Relaxed structures from a DFT study of an adlayer of NO on Ni/Si-terminated NiSi(010) (axes b < a < c)

They can include metastable forms and reference structures, such as a clean host or a free molecule. Learned potentials proposed many of the starting structures, and made any amorphous part.

A slab (N16Ni40O16Si40), relaxed in rev-vdW-DF2 with the first 32 atoms held:
112
Lattice="11.2008 0 0 -5.6004 10.3126 0 0 0 22.5" pbc="T T F"
Ni 1.742 0.04 6
Ni 7.342 0.04 6
Si -0.473 0.931 6
Si 5.128 0.931 6
Ni 1.058 2.618 6
Ni 6.659 2.618 6
Si 3.273 3.509 6
Si 8.873 3.509 6
Ni 1.742 5.196 6
Ni 7.343 5.196 6
Si -0.473 6.087 6
Si 5.128 6.087 6
Ni 1.058 7.774 6
Ni 6.659 7.774 6
Si -2.328 8.666 6
Si 3.273 8.666 6
Si 2.328 1.647 7.682
Si 7.928 1.647 7.682
Ni -1.058 2.538 7.682
Ni 4.542 2.538 7.682
Si 0.473 4.225 7.682
Si 6.073 4.225 7.682
Ni -1.742 5.117 7.682
Ni 3.858 5.117 7.682
Si -3.273 6.803 7.682
Si 2.328 6.803 7.682
Ni -1.058 7.695 7.682
Ni 4.542 7.695 7.682
Si 0.473 9.382 7.682
Si 6.073 9.382 7.682
Ni -1.742 10.273 7.682
Ni 3.858 10.273 7.682
Si 3.24 3.506 9.317
Si 8.84 3.506 9.317
Si -0.454 6.114 9.327
Si 5.146 6.114 9.327
Ni 1.741 0.043 9.391
Ni 7.341 0.043 9.391
Si -0.472 0.892 9.36
Si 5.129 0.892 9.36
Ni 1.051 2.616 9.353
Ni 6.651 2.616 9.353
Ni 1.756 5.219 9.375
Ni 7.357 5.219 9.375
Ni 1.041 7.806 9.369
Ni 6.641 7.806 9.369
Si -2.316 8.671 9.365
Si 3.284 8.671 9.365
Ni -1.04 2.527 10.931
Ni 4.56 2.527 10.931
Si 0.472 4.228 11.025
Si 6.073 4.228 11.025
Ni -1.681 5.101 10.968
Ni 3.92 5.101 10.968
Si -3.267 6.864 11.018
Si 2.334 6.864 11.018
Si 2.313 1.655 11.062
Si 7.914 1.655 11.062
Ni -1.109 7.667 11.094
Ni 4.491 7.667 11.094
Si 0.457 9.394 11.075
Si 6.058 9.394 11.075
Ni -1.76 10.255 11.101
Ni 3.84 10.255 11.1
Ni 1.912 5.212 12.518
Ni 7.512 5.212 12.518
Si 3.325 3.454 12.645
Si 8.925 3.454 12.645
Ni 0.917 7.75 12.617
Ni 6.518 7.751 12.616
Ni 1.655 0.107 12.76
Ni 7.255 0.107 12.76
Si 5.014 1.052 12.788
Si 10.614 1.052 12.788
Ni 1.077 2.67 12.755
Ni 6.677 2.67 12.755
Si -0.858 6.006 12.951
Si 4.743 6.006 12.952
Si -1.812 8.705 13.024
Si 3.789 8.705 13.024
N 3.979 2.204 13.865
N 9.579 2.204 13.866
N -1.927 4.839 13.919
N 3.674 4.839 13.919
N 0.722 5.616 13.872
N 6.322 5.616 13.872
N -3.391 8.128 13.891
N 2.21 8.127 13.891
N -0.987 10.019 14.025
N 4.614 10.019 14.025
N -0.979 7.44 14.102
N 4.621 7.44 14.102
N 1.769 0.299 14.511
N 7.37 0.299 14.511
N 0.858 2.87 14.488
N 6.459 2.87 14.488
O 3.741 2.199 15.08
O 9.341 2.199 15.08
O 0.878 5.683 15.074
O 6.479 5.684 15.074
O -3.507 7.952 15.092
O 2.094 7.952 15.092
O -2.079 4.774 15.159
O 3.522 4.775 15.159
O -0.912 7.418 15.339
O 4.688 7.419 15.34
O -1.088 10.114 15.257
O 4.513 10.114 15.257
O 1.408 0.114 15.591
O 7.009 0.114 15.591
O 0.499 2.829 15.582
O 6.099 2.83 15.582

A slab (N17Ni40O17Si40), relaxed in rev-vdW-DF2 with the first 32 atoms held:
114
Lattice="11.2008 0 0 -5.6004 10.3126 0 0 0 22.5" pbc="T T F"
Ni 1.742 0.04 6
Ni 7.342 0.04 6
Si -0.473 0.931 6
Si 5.128 0.931 6
Ni 1.058 2.618 6
Ni 6.659 2.618 6
Si 3.273 3.509 6
Si 8.873 3.509 6
Ni 1.742 5.196 6
Ni 7.343 5.196 6
Si -0.473 6.087 6
Si 5.128 6.087 6
Ni 1.058 7.774 6
Ni 6.659 7.774 6
Si -2.328 8.666 6
Si 3.273 8.666 6
Si 2.328 1.647 7.682
Si 7.928 1.647 7.682
Ni -1.058 2.538 7.682
Ni 4.542 2.538 7.682
Si 0.473 4.225 7.682
Si 6.073 4.225 7.682
Ni -1.742 5.117 7.682
Ni 3.858 5.117 7.682
Si -3.273 6.803 7.682
Si 2.328 6.803 7.682
Ni -1.058 7.695 7.682
Ni 4.542 7.695 7.682
Si 0.473 9.382 7.682
Si 6.073 9.382 7.682
Ni -1.742 10.273 7.682
Ni 3.858 10.273 7.682
Si -0.463 0.904 9.349
Ni 6.642 2.596 9.337
Si 3.246 3.521 9.328
Si 8.837 3.502 9.313
Si -0.462 6.137 9.344
Si 5.158 6.088 9.327
Si 3.257 8.689 9.327
Ni 1.753 0.048 9.374
Ni 7.32 0.032 9.403
Si 5.117 0.871 9.371
Ni 1.054 2.628 9.369
Ni 1.759 5.23 9.387
Ni 7.363 5.212 9.374
Ni 1.043 7.811 9.358
Ni 6.659 7.804 9.373
Si -2.294 8.659 9.386
Ni -1.048 2.539 10.929
Ni 4.541 2.493 10.929
Ni 4.513 7.698 10.944
Si 7.904 1.636 11.039
Si 6.07 4.186 10.996
Si 0.45 4.266 11.024
Ni -1.699 5.114 10.967
Ni 3.94 5.101 11.017
Si -3.264 6.857 11.027
Si 2.357 6.892 11.026
Si 2.296 1.65 11.079
Si 0.474 9.34 11.131
Si -5.119 9.431 11.053
Ni -1.784 10.248 11.103
Ni 3.85 10.258 11.086
Ni -1.097 7.682 11.204
Ni 7.502 5.167 12.493
Ni 1.884 5.251 12.489
Si 3.264 3.44 12.634
Si 8.899 3.391 12.639
Ni 6.447 7.699 12.553
Ni 6.658 2.636 12.724
Ni 1.026 2.72 12.735
Ni 7.236 0.116 12.762
Ni 1.626 0.176 12.813
Si 4.977 0.967 12.821
Si 10.612 1.056 12.764
Ni 1.087 7.731 12.827
Si 4 8.657 12.938
Si 4.746 5.761 13.013
Si -1.052 6.037 12.983
Si -2.2 8.716 13.032
N 0.636 5.894 13.726
N 9.538 2.114 13.849
N 4.005 2.226 13.868
N -1.835 4.655 13.941
N 6.343 5.395 13.903
N 4.846 7.327 13.936
N 3.558 4.787 13.982
N 2.554 8.115 13.964
N -3.799 8.387 13.996
N 4.737 9.98 13.98
N -1.284 9.97 14.097
N -1.766 7.221 14.169
N 0.097 8.43 14.342
N 7.421 0.259 14.487
N 6.467 2.782 14.468
N 0.753 3.076 14.456
N 1.727 0.645 14.6
O 0.806 5.787 14.952
O 9.346 2.111 15.071
O 3.781 2.26 15.082
O 6.526 5.504 15.096
O -2.006 4.576 15.17
O 3.39 4.665 15.215
O 4.952 7.35 15.188
O 2.609 7.921 15.157
O -3.939 8.272 15.189
O 4.606 10.044 15.213
O -1.576 10.182 15.284
O -1.968 7.072 15.378
O 0.384 2.975 15.543
O 0.198 8.309 15.493
O 7.176 0.208 15.616
O 1.216 0.563 15.631
O 6.144 2.724 15.573

A slab (N17Ni40O17Si40), relaxed in rev-vdW-DF2 with the first 32 atoms held:
114
Lattice="11.2008 0 0 -5.6004 10.3126 0 0 0 22.5" pbc="T T F"
Ni 1.742 0.04 6
Ni 7.342 0.04 6
Si -0.473 0.931 6
Si 5.128 0.931 6
Ni 1.058 2.618 6
Ni 6.659 2.618 6
Si 3.273 3.509 6
Si 8.873 3.509 6
Ni 1.742 5.196 6
Ni 7.343 5.196 6
Si -0.473 6.087 6
Si 5.128 6.087 6
Ni 1.058 7.774 6
Ni 6.659 7.774 6
Si -2.328 8.666 6
Si 3.273 8.666 6
Si 2.328 1.647 7.682
Si 7.928 1.647 7.682
Ni -1.058 2.538 7.682
Ni 4.542 2.538 7.682
Si 0.473 4.225 7.682
Si 6.073 4.225 7.682
Ni -1.742 5.117 7.682
Ni 3.858 5.117 7.682
Si -3.273 6.803 7.682
Si 2.328 6.803 7.682
Ni -1.058 7.695 7.682
Ni 4.542 7.695 7.682
Si 0.473 9.382 7.682
Si 6.073 9.382 7.682
Ni -1.742 10.273 7.682
Ni 3.858 10.273 7.682
Ni 6.643 2.6 9.342
Si 3.253 3.518 9.332
Si 8.846 3.505 9.319
Si -0.457 6.138 9.337
Si 5.149 6.085 9.331
Si 3.258 8.68 9.335
Ni 1.75 0.048 9.373
Ni 7.324 0.031 9.392
Si -0.47 0.915 9.353
Si 5.114 0.873 9.376
Ni 1.053 2.629 9.377
Ni 1.762 5.226 9.373
Ni 7.36 5.212 9.38
Ni 1.047 7.807 9.362
Ni 6.658 7.8 9.373
Si -2.293 8.665 9.386
Ni 4.539 2.494 10.947
Si 7.909 1.639 11.028
Ni -1.043 2.553 10.961
Si 6.065 4.191 11
Si 0.457 4.291 11.014
Ni -1.692 5.122 10.963
Ni 3.927 5.093 11.024
Si -3.252 6.866 11.023
Si 2.352 6.872 11.038
Ni 4.511 7.682 10.96
Si 6.068 9.427 11.044
Si 2.314 1.657 11.068
Si 0.484 9.339 11.121
Ni -1.782 10.241 11.115
Ni 3.839 10.252 11.081
Ni -1.083 7.68 11.199
Ni 1.88 5.234 12.532
Ni 7.515 5.173 12.484
Ni 6.459 7.703 12.553
Ni 7.244 0.123 12.729
Si 10.605 1.03 12.742
Ni 6.652 2.64 12.709
Ni 1.049 2.758 12.718
Si 3.288 3.441 12.674
Si 8.89 3.382 12.662
Ni 1.628 0.172 12.778
Si 4.982 0.962 12.832
Ni 1.093 7.722 12.832
Si 4.821 5.78 12.987
Si -1.019 6.032 12.981
Si 4.035 8.636 12.953
Si -2.189 8.713 13.034
N 0.656 5.937 13.775
N 9.501 2.068 13.857
N 4.027 2.212 13.901
N -1.779 4.636 13.926
N 6.399 5.412 13.921
N 3.692 4.773 14.003
N 4.854 7.311 13.97
N 2.574 8.132 13.967
N -3.774 8.35 14.005
N 4.756 9.971 13.988
N -1.278 9.955 14.117
N -1.726 7.224 14.157
N 0.154 8.54 14.335
N 7.528 0.299 14.433
N 0.895 3.115 14.423
N 1.709 0.611 14.548
N 6.465 2.792 14.455
O 0.831 5.893 15.003
O 9.622 2.176 15.085
O 3.846 2.254 15.122
O 6.577 5.512 15.113
O -1.895 4.552 15.163
O 3.621 4.681 15.248
O 4.959 7.322 15.217
O 2.626 7.948 15.163
O -3.91 8.237 15.198
O 4.669 10.024 15.225
O -1.569 10.163 15.304
O -1.89 7.085 15.373
O 1.165 3.426 15.497
O 0.245 8.4 15.485
O 7.454 0.288 15.586
O 1.275 0.478 15.607
O 6.166 2.729 15.567

A slab (N17Ni40O17Si40), relaxed in rev-vdW-DF2 with the first 32 atoms held:
114
Lattice="11.2008 0 0 -5.6004 10.3126 0 0 0 22.5" pbc="T T F"
Ni 1.742 0.04 6
Ni 7.342 0.04 6
Si -0.473 0.931 6
Si 5.128 0.931 6
Ni 1.058 2.618 6
Ni 6.659 2.618 6
Si 3.273 3.509 6
Si 8.873 3.509 6
Ni 1.742 5.196 6
Ni 7.343 5.196 6
Si -0.473 6.087 6
Si 5.128 6.087 6
Ni 1.058 7.774 6
Ni 6.659 7.774 6
Si -2.328 8.666 6
Si 3.273 8.666 6
Si 2.328 1.647 7.682
Si 7.928 1.647 7.682
Ni -1.058 2.538 7.682
Ni 4.542 2.538 7.682
Si 0.473 4.225 7.682
Si 6.073 4.225 7.682
Ni -1.742 5.117 7.682
Ni 3.858 5.117 7.682
Si -3.273 6.803 7.682
Si 2.328 6.803 7.682
Ni -1.058 7.695 7.682
Ni 4.542 7.695 7.682
Si 0.473 9.382 7.682
Si 6.073 9.382 7.682
Ni -1.742 10.273 7.682
Ni 3.858 10.273 7.682
Ni 1.784 0.067 9.302
Si -0.462 0.946 9.332
Si 5.128 0.897 9.342
Si 3.253 3.522 9.337
Si 5.168 6.097 9.331
Si 3.285 8.673 9.327
Ni 7.333 0.017 9.373
Ni 6.645 2.607 9.381
Ni 1.019 2.653 9.354
Si 8.874 3.527 9.385
Ni 1.719 5.221 9.394
Ni 7.351 5.211 9.397
Si -0.557 6.128 9.425
Ni 1.061 7.77 9.363
Ni 6.705 7.825 9.374
Si -2.311 8.642 9.373
Si 7.93 1.616 11.015
Si 2.33 1.667 10.961
Ni 4.518 2.464 10.988
Si 0.351 4.281 10.986
Ni 3.927 5.098 11
Si 2.477 6.888 10.978
Ni 4.64 7.789 10.963
Si 0.424 9.313 11.042
Si -5.037 9.505 11.013
Ni 3.892 10.252 10.99
Ni -1.108 2.507 11.093
Si 6.044 4.204 11.056
Ni -1.753 10.239 11.067
Ni -1.819 5.127 11.181
Ni -1.201 7.653 11.182
Si 7.544 6.707 11.26
N 6.058 7.02 12.231
Ni 1.849 5.243 12.367
Ni 7.341 0.032 12.616
Ni 6.508 2.498 12.571
Ni 1.067 2.715 12.585
Ni 1.107 7.702 12.603
Si 10.69 0.832 12.742
Si 3.289 3.469 12.666
Ni 1.769 0.293 12.764
Ni 7.437 4.842 12.804
Si -2.435 8.769 12.768
Si 4.658 0.808 12.959
Si 3.717 8.492 12.995
Si 9.324 3.306 13.072
Si 4.884 5.971 13.094
Si -1.018 6.119 13.098
N 0.759 6.007 13.697
Ni -3.875 7.305 13.747
N 4.994 9.593 13.747
N 6.23 0.965 13.856
N 3.77 2.093 13.941
N 7.673 3.206 13.905
O 3.991 7.131 13.892
N 3.894 4.596 13.975
N 2.64 9.56 14.032
N 9.914 1.863 14.097
N 0.326 8.502 14.104
N -1.49 9.692 14.112
N -1.336 4.625 14.214
N 0.869 3.088 14.288
N 6.318 5.545 14.283
N -2.088 6.964 14.378
N 1.681 0.465 14.546
O 1.088 5.941 14.896
O 5.216 9.578 14.982
O 6.329 1.019 15.083
O 7.55 3.134 15.124
O 3.886 2.192 15.165
O 3.725 4.552 15.191
O 0.477 8.389 15.248
O 2.607 9.631 15.237
O 9.738 1.669 15.304
N 6.768 7.979 15.327
O -1.55 9.715 15.346
O 0.93 3.173 15.435
O -1.283 4.577 15.445
O 6.254 5.11 15.422
O 1.937 0.789 15.621
O -1.79 6.963 15.563
O 6.918 7.651 16.419
